Relaxed point defects in LaSbOSe2 (P21/m)

Each is one defect in a periodic cell, named by the atoms that it adds and removes. Nearby atoms may have rearranged, and its site needn't be the most stable one. Unless it was free, the lattice is the bulk crystal's, which may come from another functional.

One Se vacancy (La16O16Sb16Se31, charge +2), loosely relaxed in r2SCAN+rVV10:
79
Lattice="8.2938 -8.136 -0.0058 8.2938 8.136 -0.0058 -0.267 0 14.4751" pbc="T T T"
O 5.187 -5.077 0.014
O 3.122 -3.055 0.029
O 7.251 -3.056 0.03
O 11.416 -3.054 0.026
O 5.191 -1.031 0.012
O 13.48 -1.031 0.009
O 7.254 1.014 0.006
O 11.411 1.014 -0.002
O 5.191 3.058 0.015
O 7.249 5.082 0.03
La 9.335 -3.05 1.22
La 1.046 1.011 1.16
La 5.193 1.014 1.229
La 9.331 1.015 1.221
La 13.47 1.014 1.218
La 9.333 5.079 1.222
La 5.185 -3.052 1.271
La 5.184 5.079 1.274
Se 7.281 -5.115 2.745
Se 3.09 -0.997 2.744
Se 11.402 -1.012 2.743
Se 3.084 3.024 2.744
Se 7.262 3.048 2.749
Se 11.403 3.046 2.743
Se 7.277 7.141 2.743
Se 7.261 -1.014 2.751
Sb 7.224 -4.973 5.268
Sb 3.189 -1.039 5.276
Sb 7.314 -1.002 5.29
Sb 11.444 -1.004 5.278
Sb 7.314 3.019 5.288
Sb 11.438 3.021 5.281
Sb 3.194 3.061 5.278
Sb 7.227 6.997 5.268
Se 4.913 -3.059 5.649
Se 9.036 -3.02 5.641
Se 13.216 -3.007 5.633
Se 4.897 1.033 5.641
Se 13.189 1.037 5.636
Se 9.032 5.087 5.642
Se 8.995 -7.09 5.67
Se 9.07 1.035 5.653
Sb 8.989 -7.116 8.399
Se 7.315 -5.174 8.828
Se 3.134 3.027 8.849
Se 7.322 7.153 8.791
Se 11.4 -1.057 8.852
Se 3.119 -1.033 8.891
Se 7.283 -1.046 8.858
Se 7.282 3.03 8.857
Se 11.405 3.035 8.855
Sb 13.148 -3.055 9.178
Sb 4.852 -3.039 9.182
Sb 9.036 -3.035 9.176
Sb 4.884 1.02 9.195
Sb 9.01 1.02 9.199
Sb 13.136 1.016 9.176
Sb 9.038 5.077 9.169
Se 4.928 -3.061 11.725
Se 9.071 -3.144 11.717
Se 13.217 -3.058 11.719
Se 4.87 1.019 11.734
Se 9.068 1.012 11.741
Se 13.288 1.012 11.713
Se 9.062 5.174 11.708
La 11.138 3.046 13.249
La 6.944 -5.043 13.283
La 11.195 -5.042 13.278
La 2.902 -1.067 13.28
La 15.237 -1.068 13.276
La 6.999 -1.018 13.255
La 11.139 -1.019 13.251
La 6.999 3.045 13.255
O 6.998 -7.123 14.422
O 9.07 -5.1 14.393
O 0.774 -1.012 14.399
O 2.841 1.011 14.419
O 9.069 -1.027 14.464
O 9.07 3.057 14.462

One Se vacancy (La16O16Sb16Se31, charge -2), relaxed in r2SCAN+rVV10:
79
Lattice="8.2938 -8.136 -0.0058 8.2938 8.136 -0.0058 -0.267 0 14.4751" pbc="T T T"
O 5.189 -5.08 0.006
O 3.112 -3.051 0.008
O 7.249 -3.04 0.01
O 11.408 -3.042 0
O 5.176 -1.014 0.001
O 13.485 -1.011 -0.006
O 7.244 1.022 0.013
O 11.409 1.022 0.009
O 5.177 3.058 0
O 9.328 3.051 -0.005
O 7.249 5.084 0.01
La 9.329 -3.057 1.24
La 1.034 1.021 1.239
La 9.327 1.022 1.245
La 9.327 5.103 1.241
La 5.178 -3.047 1.272
La 5.152 1.022 1.251
La 13.493 1.021 1.254
La 5.18 5.093 1.269
Se 7.314 -5.072 2.735
Se 11.352 -5.06 2.728
Se 3.057 -1.038 2.735
Se 7.23 -0.99 2.728
Se 11.418 -1.002 2.714
Se 7.226 3.034 2.725
Se 11.416 3.048 2.723
Se 7.307 7.128 2.731
Sb 7.611 -5.131 5.303
Sb 11.217 -4.989 5.311
Sb 2.918 -1.139 5.319
Sb 7.16 -0.961 5.289
Sb 11.61 -0.992 5.281
Sb 7.135 2.978 5.288
Sb 11.612 3.023 5.286
Sb 7.626 7.191 5.3
Se 13.352 1.026 5.537
Se 5.172 -3.259 5.585
Se 8.964 -2.88 5.632
Se 13.466 -2.779 5.572
Se 8.958 1.052 5.594
Se 8.928 4.939 5.622
Se 4.531 1.012 5.652
Se 7.284 -5.114 8.807
Se 3.115 -1.061 8.83
Se 7.26 -1.033 8.836
Se 11.423 -1.039 8.828
Se 3.111 3.044 8.829
Se 7.26 3.015 8.841
Se 11.429 3.01 8.823
Se 7.294 7.086 8.813
Sb 4.877 -3.055 9.145
Sb 13.16 -3.036 9.132
Sb 4.838 1.023 9.141
Sb 9.018 -7.118 9.181
Sb 9.006 -3.034 9.168
Sb 8.995 1.028 9.174
Sb 13.17 1.018 9.165
Sb 9.009 5.077 9.169
Se 9.07 -7.119 11.703
Se 4.922 -3.055 11.701
Se 9.061 -3.042 11.71
Se 13.22 -3.045 11.691
Se 4.907 1.022 11.696
Se 9.068 1.022 11.722
Se 13.222 1.013 11.709
Se 9.063 5.076 11.714
La 6.985 -5.072 13.27
La 11.148 -5.071 13.259
La 2.852 -1.022 13.265
La 6.983 -1.011 13.278
La 11.146 -1.011 13.278
La 15.28 -1.024 13.262
La 6.983 3.054 13.28
La 11.145 3.055 13.281
O 9.067 -5.073 14.422
O 9.065 7.115 14.422
O 6.987 -7.116 14.457
O 9.063 -1.005 14.467
O 2.841 1.022 14.458

One Se vacancy (La16O16Sb16Se31, charge -1, atomic moments summing to 0.5 μB), loosely relaxed in r2SCAN+rVV10:
79
Lattice="8.2938 -8.136 -0.0058 8.2938 8.136 -0.0058 -0.267 0 14.4751" pbc="T T T"
O 3.108 -3.05 0.015
O 7.251 -3.049 0.011
O 11.403 -3.048 0.008
O 5.182 -1.018 -0.002
O 3.108 1.019 -0.001
O 7.249 1.018 0.003
O 11.401 1.019 0.003
O 5.183 3.056 -0.004
O 7.252 5.086 0.011
La 9.323 -3.057 1.239
La 1.026 1.019 1.227
La 5.172 1.02 1.241
La 9.323 1.018 1.229
La 13.485 1.02 1.23
La 9.324 5.097 1.24
La 5.18 -3.05 1.256
La 5.181 5.089 1.252
Se 7.263 -5.109 2.74
Se 7.253 -1.005 2.729
Se 11.393 -1.009 2.729
Se 7.25 3.047 2.728
Se 11.391 3.046 2.729
Se 3.087 3.051 2.75
Se 7.264 7.154 2.74
Se 3.082 -1.004 2.754
Sb 7.42 -5.251 5.302
Sb 3.073 -0.985 5.322
Sb 7.277 -1.035 5.282
Sb 11.466 -1.036 5.278
Sb 3.095 3.028 5.316
Sb 7.264 3.054 5.281
Sb 11.478 3.052 5.277
Sb 7.431 7.278 5.299
Se 4.973 -3.055 5.573
Se 8.99 -3.042 5.612
Se 13.253 -3.001 5.56
Se 4.88 1.046 5.603
Se 13.221 1.029 5.594
Se 9.027 1.054 5.601
Se 8.99 5.107 5.612
Se 7.282 -5.105 8.83
Se 3.145 -1.042 8.833
Se 7.284 -1.034 8.832
Se 11.431 -1.038 8.822
Se 3.145 3.039 8.837
Se 7.282 3.029 8.832
Se 11.433 3.035 8.822
Se 7.284 7.107 8.831
Sb 9.013 -7.11 9.157
Sb 4.878 -3.044 9.171
Sb 9.021 -3.041 9.162
Sb 13.172 -3.041 9.166
Sb 4.877 1.026 9.169
Sb 9.018 1.025 9.178
Sb 13.164 1.024 9.169
Sb 9.019 5.093 9.161
Se 9.071 -7.117 11.695
Se 4.922 -3.055 11.717
Se 9.068 -3.058 11.709
Se 13.215 -3.05 11.711
Se 4.916 1.014 11.716
Se 9.068 1.017 11.722
Se 13.215 1.017 11.712
Se 9.071 5.088 11.708
La 6.985 -5.077 13.26
La 11.143 -5.078 13.26
La 2.848 -1.021 13.267
La 6.988 -1.017 13.265
La 11.138 -1.017 13.263
La 15.28 -1.022 13.252
La 6.989 3.054 13.264
La 11.137 3.054 13.264
O 9.063 -5.08 14.449
O 9.062 7.118 14.448
O 6.987 -7.117 14.455
O 4.916 -5.079 14.469
O 9.062 -1.017 14.464
O 13.211 -1.017 14.462
O 9.061 3.056 14.466

One La vacancy (La15O16Sb16Se32, charge -3), relaxed in r2SCAN+rVV10:
79
Lattice="8.2938 -8.136 -0.0058 8.2938 8.136 -0.0058 -0.267 0 14.4751" pbc="T T T"
O 5.155 -5.057 0.025
O 3.133 -3.073 0.049
O 7.23 -3.033 0.045
O 11.427 -3.033 0.042
O 5.215 -1.047 0.02
O 9.332 -1.023 0.003
O 13.449 -1.047 0.019
O 7.261 1.016 0.014
O 11.397 1.016 0.016
O 5.215 3.078 0.02
O 9.332 3.055 0.003
O 7.23 5.064 0.045
La 9.325 -3.129 1.215
La 5.125 1.016 1.21
La 9.328 1.016 1.21
La 13.531 1.016 1.209
La 9.325 5.161 1.217
La 5.179 -3.05 1.26
La 5.179 5.083 1.26
Se 7.268 -5.107 2.726
Se 3.084 -0.979 2.716
Se 7.264 -1.001 2.749
Se 3.08 3.017 2.72
Se 7.262 3.034 2.749
Se 7.262 7.138 2.726
Se 11.378 -1.012 2.757
Se 11.376 3.044 2.757
Sb 7.309 -5.104 5.225
Sb 3.156 -1.017 5.208
Sb 3.154 3.042 5.213
Sb 7.31 7.124 5.221
Sb 7.306 -1.025 5.273
Sb 11.462 -1.028 5.282
Sb 7.307 3.047 5.274
Sb 11.462 3.049 5.282
Se 9.052 -3.027 5.625
Se 4.905 1.041 5.623
Se 13.21 1.038 5.637
Se 9.056 5.105 5.621
Se 9.062 -7.1 5.653
Se 4.909 -3.042 5.663
Se 13.205 -3.02 5.654
Se 9.045 1.037 5.651
Se 7.256 -5.103 8.838
Se 11.41 -1.05 8.819
Se 3.119 -1.04 8.831
Se 7.269 -1.025 8.814
Se 3.119 3.025 8.835
Se 7.266 3.019 8.813
Se 11.415 3.041 8.819
Se 7.26 7.09 8.833
Sb 9.001 -7.115 9.184
Sb 13.155 -3.051 9.203
Sb 4.863 -3.04 9.207
Sb 9.01 -3.041 9.181
Sb 4.871 1.02 9.183
Sb 9.012 1.023 9.207
Sb 13.148 1.021 9.19
Sb 9.011 5.084 9.181
Se 9.071 -7.125 11.703
Se 4.92 -3.056 11.734
Se 13.213 -3.051 11.731
Se 9.072 -3.032 11.695
Se 4.952 1.016 11.699
Se 9.065 1.015 11.736
Se 13.195 1.014 11.704
Se 9.072 5.064 11.696
La 7.032 -5.123 13.308
La 11.1 -5.123 13.302
La 2.807 -0.986 13.31
La 6.98 -1.038 13.298
La 11.151 -1.037 13.299
La 15.326 -0.983 13.303
La 6.98 3.069 13.298
La 11.151 3.068 13.298
O 9.066 -4.879 14.292
O 3.058 1.015 14.327
O 15.06 1.016 14.318
O 9.065 6.911 14.295

One La vacancy (La15O16Sb16Se32, charge -2, atomic moments summing to 0.6 μB), loosely relaxed in r2SCAN+rVV10:
79
Lattice="8.2938 -8.136 -0.0058 8.2938 8.136 -0.0058 -0.267 0 14.4751" pbc="T T T"
O 5.155 -5.057 0.027
O 3.134 -3.072 0.046
O 7.228 -3.035 0.045
O 11.427 -3.033 0.043
O 5.213 -1.048 0.021
O 9.331 -1.023 0
O 13.448 -1.047 0.023
O 7.259 1.016 0.012
O 11.396 1.015 0.014
O 5.212 3.08 0.024
O 9.331 3.055 -0.001
O 7.229 5.067 0.045
La 9.325 -3.123 1.208
La 5.13 1.015 1.204
La 9.326 1.016 1.202
La 13.524 1.017 1.202
La 9.327 5.156 1.208
La 5.178 -3.052 1.251
La 5.18 5.083 1.252
Se 7.283 -5.13 2.736
Se 3.078 -0.973 2.717
Se 3.067 3.007 2.728
Se 7.277 7.163 2.737
Se 7.261 -1.008 2.755
Se 11.386 -1.017 2.763
Se 7.26 3.046 2.754
Se 11.382 3.042 2.76
Sb 7.318 -5.107 5.231
Sb 3.169 -1.022 5.202
Sb 3.163 3.036 5.216
Sb 7.308 7.119 5.232
Sb 7.303 -1.023 5.271
Sb 11.46 -1.021 5.278
Sb 7.311 3.046 5.271
Sb 11.455 3.05 5.275
Se 9.05 -3.03 5.635
Se 13.195 -3.016 5.646
Se 4.907 1.038 5.641
Se 13.21 1.049 5.645
Se 9.054 5.107 5.636
Se 9.061 -7.1 5.673
Se 4.911 -3.039 5.669
Se 9.049 1.035 5.658
Se 7.259 -5.102 8.829
Se 11.411 -1.051 8.802
Se 3.121 -1.039 8.821
Se 7.27 -1.024 8.798
Se 3.12 3.029 8.822
Se 7.266 3.017 8.8
Se 11.415 3.042 8.803
Se 7.26 7.088 8.82
Sb 9.002 -7.118 9.197
Sb 13.156 -3.05 9.209
Sb 4.863 -3.042 9.214
Sb 9.008 -3.039 9.186
Sb 4.87 1.019 9.192
Sb 9.015 1.023 9.213
Sb 13.145 1.021 9.2
Sb 9.009 5.083 9.187
Se 9.07 -7.124 11.707
Se 4.92 -3.056 11.732
Se 13.21 -3.052 11.727
Se 9.073 -3.038 11.691
Se 4.946 1.014 11.699
Se 9.064 1.016 11.733
Se 13.192 1.012 11.704
Se 9.07 5.067 11.693
La 7.031 -5.124 13.307
La 11.099 -5.122 13.301
La 2.807 -0.984 13.306
La 6.98 -1.038 13.294
La 11.15 -1.037 13.295
La 15.326 -0.981 13.301
La 6.979 3.07 13.295
La 11.15 3.067 13.294
O 9.064 -4.879 14.297
O 3.058 1.016 14.327
O 15.06 1.016 14.323
O 9.066 6.912 14.296

One Sb vacancy (La16O16Sb15Se32, charge -3), loosely relaxed in r2SCAN+rVV10:
79
Lattice="8.2938 -8.136 -0.0058 8.2938 8.136 -0.0058 -0.267 0 14.4751" pbc="T T T"
O 9.338 -5.053 0.045
O 9.339 7.089 0.046
O 3.135 1.017 0.062
O 15.528 1.018 0.05
La 5.185 -3.053 1.16
La 9.33 -3.044 1.2
La 1.035 1.018 1.193
La 5.182 1.018 1.194
La 9.332 1.018 1.169
La 13.48 1.019 1.196
La 5.184 5.089 1.161
La 9.332 5.079 1.196
Se 7.254 -1.009 2.747
Se 7.252 3.046 2.745
Se 7.246 -5.074 2.779
Se 3.113 -1.025 2.774
Se 11.399 -1.011 2.75
Se 3.111 3.062 2.774
Se 11.398 3.053 2.751
Se 7.248 7.111 2.778
Sb 7.334 -5.106 5.344
Sb 3.159 -1.023 5.327
Sb 7.316 -1.022 5.294
Sb 11.473 -1.021 5.304
Sb 3.158 3.048 5.328
Sb 7.314 3.049 5.293
Sb 11.476 3.046 5.304
Sb 7.337 7.13 5.344
Se 4.917 -3.034 5.629
Se 9.062 -3.019 5.619
Se 13.211 -3.021 5.625
Se 4.903 1.04 5.639
Se 9.05 1.041 5.623
Se 13.223 1.038 5.609
Se 9.065 5.096 5.619
Se 9.084 -7.096 5.697
Se 7.21 -5.045 8.846
Se 11.497 -0.993 8.827
Se 11.483 2.985 8.837
Se 7.227 7.058 8.822
Se 3.009 -1.06 8.87
Se 7.224 -1.009 8.856
Se 7.221 3.002 8.857
Se 3.023 3.083 8.862
Sb 4.969 -3.068 9.124
Sb 13.261 -3.024 9.121
Sb 8.965 -3.164 9.164
Sb 4.688 1.033 9.175
Sb 8.993 1.022 9.171
Sb 13.316 1.03 9.175
Sb 8.979 5.215 9.167
Se 4.949 -3.065 11.705
Se 9.061 -3.031 11.729
Se 13.242 -3.034 11.704
Se 4.92 1.02 11.734
Se 9.068 1.017 11.726
Se 13.216 1.016 11.733
Se 9.058 5.067 11.732
Se 9.079 -7.12 11.812
La 7.052 -5.133 13.189
La 11.086 -5.135 13.185
La 2.792 -0.967 13.188
La 6.98 -1.028 13.216
La 11.155 -1.028 13.211
La 15.346 -0.968 13.186
La 6.98 3.063 13.217
La 11.155 3.062 13.209
O 4.92 -1.013 14.447
O 9.067 -1.012 14.443
O 13.213 -1.009 14.443
O 4.919 3.048 14.448
O 9.068 3.046 14.443
O 13.213 3.045 14.441
O 6.997 -3.049 14.464
O 11.133 -3.047 14.454
O 6.993 1.017 14.462
O 11.136 1.018 14.456
O 6.996 5.083 14.466
O 11.135 5.082 14.452

One Sb vacancy (La16O16Sb15Se32, charge -2, atomic moments summing to 0.6 μB), loosely relaxed in r2SCAN+rVV10:
79
Lattice="8.2938 -8.136 -0.0058 8.2938 8.136 -0.0058 -0.267 0 14.4751" pbc="T T T"
O 15.547 1.017 0.005
O 7.259 5.085 -0.006
La 5.184 -3.051 1.182
La 9.33 -3.055 1.189
La 1.036 1.018 1.202
La 5.172 1.017 1.182
La 9.33 1.017 1.186
La 13.486 1.018 1.192
La 5.183 5.087 1.183
La 9.33 5.091 1.191
Se 7.252 -1.01 2.741
Se 11.401 -1.013 2.741
Se 7.253 3.049 2.74
Se 11.402 3.058 2.741
Se 7.253 -5.079 2.768
Se 3.11 -1.014 2.76
Se 3.111 3.055 2.757
Se 7.254 7.118 2.773
Sb 7.336 -5.106 5.331
Sb 3.158 -1.021 5.318
Sb 7.315 -1.021 5.289
Sb 11.471 -1.022 5.293
Sb 3.159 3.046 5.317
Sb 7.313 3.049 5.288
Sb 11.473 3.047 5.292
Sb 7.341 7.132 5.335
Se 4.911 -3.028 5.622
Se 9.058 -3.021 5.626
Se 13.204 -3.027 5.618
Se 4.898 1.039 5.638
Se 9.049 1.041 5.624
Se 13.214 1.039 5.616
Se 9.061 5.1 5.629
Se 9.077 -7.096 5.704
Se 11.505 -0.998 8.831
Se 11.488 2.994 8.844
Se 7.24 -5.051 8.93
Se 3.008 -1.052 8.901
Se 7.227 -0.995 8.859
Se 7.223 2.989 8.855
Se 3.036 3.083 8.877
Se 7.254 7.069 8.946
Sb 4.977 -3.072 9.129
Sb 13.276 -3.015 9.127
Sb 8.963 -3.131 9.178
Sb 4.706 1.031 9.173
Sb 8.991 1.022 9.179
Sb 13.293 1.033 9.182
Sb 8.976 5.179 9.189
Se 9.048 -7.126 11.718
Se 4.943 -3.065 11.707
Se 9.075 -3.029 11.739
Se 13.238 -3.043 11.706
Se 4.915 1.02 11.732
Se 9.069 1.017 11.732
Se 13.205 1.017 11.74
Se 9.072 5.053 11.748
La 7.009 -5.098 13.192
La 11.126 -5.094 13.182
La 2.831 -1.01 13.185
La 6.988 -1.023 13.215
La 11.147 -1.02 13.215
La 15.303 -1.004 13.188
La 6.988 3.056 13.218
La 11.147 3.054 13.216
O 4.916 -1.017 14.443
O 13.214 -1.014 14.447
O 4.916 3.052 14.446
O 4.92 -5.087 14.452
O 9.071 -5.081 14.46
O 2.844 -3.051 14.462
O 6.993 -3.051 14.466
O 11.137 -3.052 14.455
O 0.777 -1.021 14.47
O 9.066 -1.015 14.451
O 2.84 1.016 14.469
O 6.988 1.016 14.464
O 11.138 1.017 14.465
O 9.066 3.049 14.454

One interstitial O atom (La16O17Sb16Se32, charge -2), loosely relaxed in r2SCAN+rVV10:
81
Lattice="8.2938 -8.136 -0.0058 8.2938 8.136 -0.0058 -0.267 0 14.4751" pbc="T T T"
O 7.33 -3.051 0.004
O 13.565 -1.017 0.016
O 5.271 3.049 0.02
O 11.504 -3.052 0.068
La 5.254 -3.052 1.218
La 9.428 -3.05 1.246
La 5.272 0.997 1.209
La 9.447 0.969 1.19
La 13.566 1.036 1.204
La 1.152 1.063 1.193
La 9.42 5.083 1.191
La 5.363 5.083 1.364
Se 7.47 2.834 2.52
Se 7.467 7.33 2.517
Se 7.31 -5.059 2.726
Se 3.156 -1.011 2.721
Se 7.31 -1.04 2.719
Se 11.455 3.044 2.718
Se 11.496 -1.038 2.834
Se 3.191 3.068 2.828
O 6.183 5.077 3.892
Sb 6.9 3.43 4.9
Sb 6.888 6.732 4.899
Sb 7.289 -5.155 5.282
Sb 3.036 -1.017 5.281
Sb 7.301 -0.94 5.276
Sb 11.332 3.047 5.279
Sb 11.236 -0.951 5.404
Sb 2.928 2.97 5.398
Se 4.781 -3.019 5.648
Se 8.943 1.074 5.645
Se 8.883 5.101 5.588
Se 8.907 -7.151 5.659
Se 9.007 -3.012 5.656
Se 4.761 0.997 5.666
Se 13.085 1.097 5.675
Se 12.76 -3.058 6.23
Se 7.218 3.042 8.836
Se 7.21 7.084 8.844
Se 7.269 -5.092 8.867
Se 3.107 -1.041 8.868
Se 7.268 -1.045 8.859
Se 11.404 3.037 8.86
Se 11.388 -0.99 8.988
Se 3.085 2.986 8.99
Sb 8.992 -7.131 9.149
Sb 4.852 -3.043 9.15
Sb 8.996 1.043 9.145
Sb 9.024 -3.039 9.179
Sb 13.121 -3.043 9.2
Sb 4.854 1.015 9.198
Sb 13.152 1.036 9.195
Sb 8.956 5.089 9.161
Se 4.984 -3.051 11.697
Se 9.134 -3.051 11.723
Se 0.833 1.021 11.708
Se 5.002 0.998 11.736
Se 9.128 1.012 11.698
Se 13.293 1.038 11.733
Se 9.119 5.086 11.703
Se 4.991 5.084 11.785
La 7.076 -5.07 13.236
La 2.92 -1.012 13.226
La 7.077 -1.033 13.236
La 11.214 3.044 13.221
La 11.259 -1.057 13.268
La 7.065 3.045 13.265
La 2.965 3.089 13.275
La 7.065 7.123 13.267
O 7.073 -7.081 14.434
O 4.987 -5.07 14.444
O 9.16 -5.051 14.445
O 2.915 -3.052 14.449
O 9.161 -1.05 14.446
O 0.87 -1.004 14.425
O 4.987 -1.032 14.443
O 7.074 0.978 14.434
O 9.164 3.035 14.421
O 2.939 1.028 14.457
O 11.234 1.004 14.453
O 7.089 5.083 14.463

One interstitial Se atom (La16O16Sb16Se33, charge -2), loosely relaxed in r2SCAN+rVV10:
81
Lattice="8.2938 -8.136 -0.0058 8.2938 8.136 -0.0058 -0.267 0 14.4751" pbc="T T T"
O 3.132 -3.059 0.037
O 11.388 -3.053 0.034
O 3.118 1.001 0
O 11.412 1.023 -0.005
O 9.341 3.048 -0.008
O 7.267 5.079 0.005
La 5.192 -3.055 1.218
La 9.324 -3.054 1.212
La 1.025 0.998 1.2
La 5.197 1.014 1.197
La 9.314 1.031 1.19
La 13.49 1.015 1.197
La 5.193 5.083 1.214
La 9.326 5.085 1.216
Se 11.297 -0.891 2.644
Se 3.024 2.936 2.648
Se 7.276 -5.088 2.737
Se 3.161 -1.005 2.699
Se 7.272 -1.021 2.735
Se 7.273 3.042 2.699
Se 11.431 3.048 2.718
Se 7.295 7.14 2.705
Se 13.271 -3.014 4.472
Sb 3.223 -1.061 5.231
Sb 11.566 -1.07 5.154
Sb 3.32 3.113 5.158
Sb 7.435 -5.132 5.274
Sb 7.414 -1.038 5.274
Sb 7.392 3.001 5.276
Sb 11.532 2.999 5.253
Sb 7.454 7.114 5.294
Se 9.421 5.267 5.398
Se 13.335 1.001 5.527
Se 9.255 -7.028 5.639
Se 4.972 -3.057 5.597
Se 9.17 -3.042 5.583
Se 9.211 0.933 5.634
Se 5.176 1.228 5.557
Se 6.593 5.074 7.186
Se 3.002 -1.054 8.816
Se 11.293 -0.942 8.819
Se 2.985 2.929 8.84
Se 11.286 3.069 8.83
Se 7.213 -5.098 8.872
Se 7.205 -1.038 8.881
Sb 13.066 1.09 9.144
Sb 8.566 5.09 9.134
Sb 4.743 -3.038 9.184
Sb 8.965 -3.033 9.194
Sb 4.757 0.964 9.168
Sb 8.908 -7.148 9.276
Sb 12.988 -3.029 9.277
Sb 8.917 1.061 9.276
Se 15.326 -0.967 9.815
Se 7.066 2.955 9.783
Se 4.924 -3.058 11.719
Se 9.073 -3.057 11.725
Se 4.866 0.956 11.722
Se 13.17 1.064 11.698
Se 9.157 -7.027 11.789
Se 9.164 0.905 11.789
Se 9.156 5.078 11.78
Se 13.148 -3.069 11.869
La 6.997 -5.09 13.238
La 2.843 -1.042 13.249
La 6.996 -1.026 13.235
La 7.019 3.061 13.211
La 11.137 3.062 13.243
La 7.019 7.095 13.212
La 11.159 -1.026 13.27
La 2.864 3.05 13.277
O 6.989 -7.118 14.445
O 6.99 1.005 14.441
O 4.935 -5.083 14.458
O 9.058 -5.082 14.456
O 6.992 -3.056 14.468
O 0.782 -1.021 14.471
O 4.937 -1.031 14.457
O 9.057 -1.026 14.455
O 13.228 -1.003 14.461
O 4.935 3.033 14.464

One interstitial La atom (La17O16Sb16Se32, charge +3), loosely relaxed in r2SCAN+rVV10:
81
Lattice="8.2938 -8.136 -0.0058 8.2938 8.136 -0.0058 -0.267 0 14.4751" pbc="T T T"
O 3.121 -3.053 0.004
O 11.398 -3.052 -0.008
La 5.194 -3.051 1.197
La 9.317 -3.05 1.193
La 1.036 1.029 1.179
La 5.181 1.003 1.175
La 9.332 1.004 1.173
La 13.476 1.031 1.171
La 5.165 5.084 1.175
La 9.351 5.084 1.182
Se 15.532 -0.962 2.629
Se 7.236 3 2.626
Se 7.255 -5.077 2.719
Se 3.11 -1.01 2.712
Se 7.255 -1.022 2.716
Se 11.399 -0.993 2.687
Se 3.098 3.034 2.686
Se 11.402 3.048 2.716
Sb 15.518 -0.627 5.079
Sb 7.256 2.677 5.075
Sb 7.3 -4.99 5.236
Sb 3.127 -1.082 5.222
Sb 7.293 -1.123 5.233
Sb 11.451 -1.007 5.19
Sb 3.164 3.03 5.188
Sb 11.402 3.124 5.228
Se 13.182 -3.05 5.293
Se 9.353 5.085 5.335
Se 9.057 -7 5.615
Se 4.889 -3.04 5.636
Se 9.099 -3.035 5.623
Se 9.056 0.9 5.627
Se 13.331 0.913 5.599
Se 5.036 1.143 5.592
La 7.122 5.09 7.236
Se 7.2 -5.085 8.8
Se 3.008 -1.159 8.835
Se 7.196 -1.048 8.8
Se 11.346 -1.017 8.793
Se 3.067 3.031 8.798
Se 11.292 3.17 8.832
Se 15.368 -0.8 9.143
Se 7.074 2.825 9.13
Sb 8.993 -7.029 9.203
Sb 4.931 -3.04 9.182
Sb 8.943 -3.044 9.182
Sb 8.99 0.944 9.2
Sb 13.219 0.949 9.21
Sb 4.9 1.083 9.22
Sb 12.894 -3.045 9.321
Sb 9.537 5.059 9.366
Se 9.096 -7.093 11.712
Se 4.93 -3.048 11.695
Se 9.073 -3.049 11.695
Se 4.909 1.02 11.722
Se 9.098 0.987 11.71
Se 13.211 1.004 11.712
Se 13.184 -3.059 11.778
Se 9.149 5.088 11.8
La 6.999 -5.076 13.218
La 11.13 -5.086 13.238
La 2.862 -1.016 13.248
La 6.998 -1.028 13.219
La 11.132 -1.019 13.239
La 15.29 -1 13.227
La 6.997 3.031 13.232
La 11.157 3.048 13.24
O 6.991 -7.113 14.436
O 4.926 -5.082 14.434
O 9.062 -5.079 14.436
O 0.773 -1.019 14.442
O 4.925 -1.023 14.434
O 9.063 -1.023 14.435
O 13.219 -1.017 14.43
O 6.992 1.009 14.435
O 4.925 3.05 14.434
O 9.069 3.05 14.435
O 6.989 -3.052 14.45
O 2.843 1.016 14.46
O 11.139 1.017 14.453
O 6.995 5.084 14.454

One interstitial La atom (La17O16Sb16Se32, charge +2, atomic moments summing to 0.5 μB), loosely relaxed in r2SCAN+rVV10:
81
Lattice="8.2938 -8.136 -0.0058 8.2938 8.136 -0.0058 -0.267 0 14.4751" pbc="T T T"
O 3.118 -3.052 0.002
O 11.401 -3.052 -0.008
La 5.187 -3.053 1.198
La 9.315 -3.051 1.188
La 1.032 1.026 1.181
La 5.182 1.004 1.178
La 9.334 1.008 1.174
La 13.474 1.03 1.175
La 5.168 5.086 1.18
La 9.351 5.084 1.187
Se 15.541 -0.974 2.633
Se 7.241 2.999 2.638
Se 7.251 -5.074 2.721
Se 3.106 -1.005 2.718
Se 7.255 -1.026 2.718
Se 11.392 -0.997 2.691
Se 3.097 3.038 2.691
Se 11.401 3.045 2.725
Sb 15.512 -0.635 5.089
Sb 7.242 2.678 5.095
Sb 7.273 -4.997 5.247
Sb 3.092 -1.101 5.236
Sb 7.293 -1.117 5.241
Sb 11.45 -0.992 5.204
Sb 3.172 3.045 5.201
Se 13.194 -3.038 5.287
Sb 11.375 3.128 5.252
Se 9.398 5.085 5.329
Se 9.048 -6.999 5.615
Se 4.89 -3.042 5.639
Se 9.088 -3.05 5.613
Se 9.075 0.91 5.613
Se 13.339 0.911 5.582
Se 5.049 1.153 5.58
La 7.146 5.103 7.227
Se 7.16 -5.074 8.822
Se 2.97 -1.141 8.839
Se 7.233 -1.049 8.815
Se 11.354 -1.028 8.79
Se 3.095 3.02 8.811
Se 11.284 3.181 8.848
Se 7.081 2.804 9.106
Sb 8.988 -7.064 9.195
Sb 4.925 -3.071 9.169
Sb 8.958 -3.066 9.173
Se 15.351 -0.79 9.153
Sb 9.034 0.944 9.191
Sb 13.207 0.965 9.177
Sb 4.936 1.073 9.208
Sb 12.928 -3.058 9.301
Sb 9.508 5.104 9.345
Se 9.094 -7.099 11.712
Se 9.077 -3.055 11.695
Se 4.931 -3.041 11.695
Se 4.919 1.017 11.719
Se 9.092 0.989 11.712
Se 13.202 1.012 11.701
Se 13.186 -3.064 11.771
Se 9.136 5.101 11.795
La 6.993 -5.078 13.215
La 11.128 -5.086 13.237
La 2.857 -1.017 13.245
La 6.999 -1.029 13.222
La 11.134 -1.016 13.233
La 15.287 -0.997 13.221
La 7 3.033 13.23
La 11.156 3.05 13.229
O 6.988 -7.112 14.437
O 4.922 -5.081 14.437
O 9.059 -5.082 14.437
O 0.77 -1.018 14.445
O 4.924 -1.021 14.437
O 9.065 -1.022 14.436
O 13.217 -1.018 14.431
O 6.992 1.01 14.438
O 4.925 3.05 14.436
O 9.068 3.052 14.435
O 6.987 -3.053 14.452
O 2.844 1.016 14.461
O 11.138 1.018 14.452
O 6.994 5.085 14.454
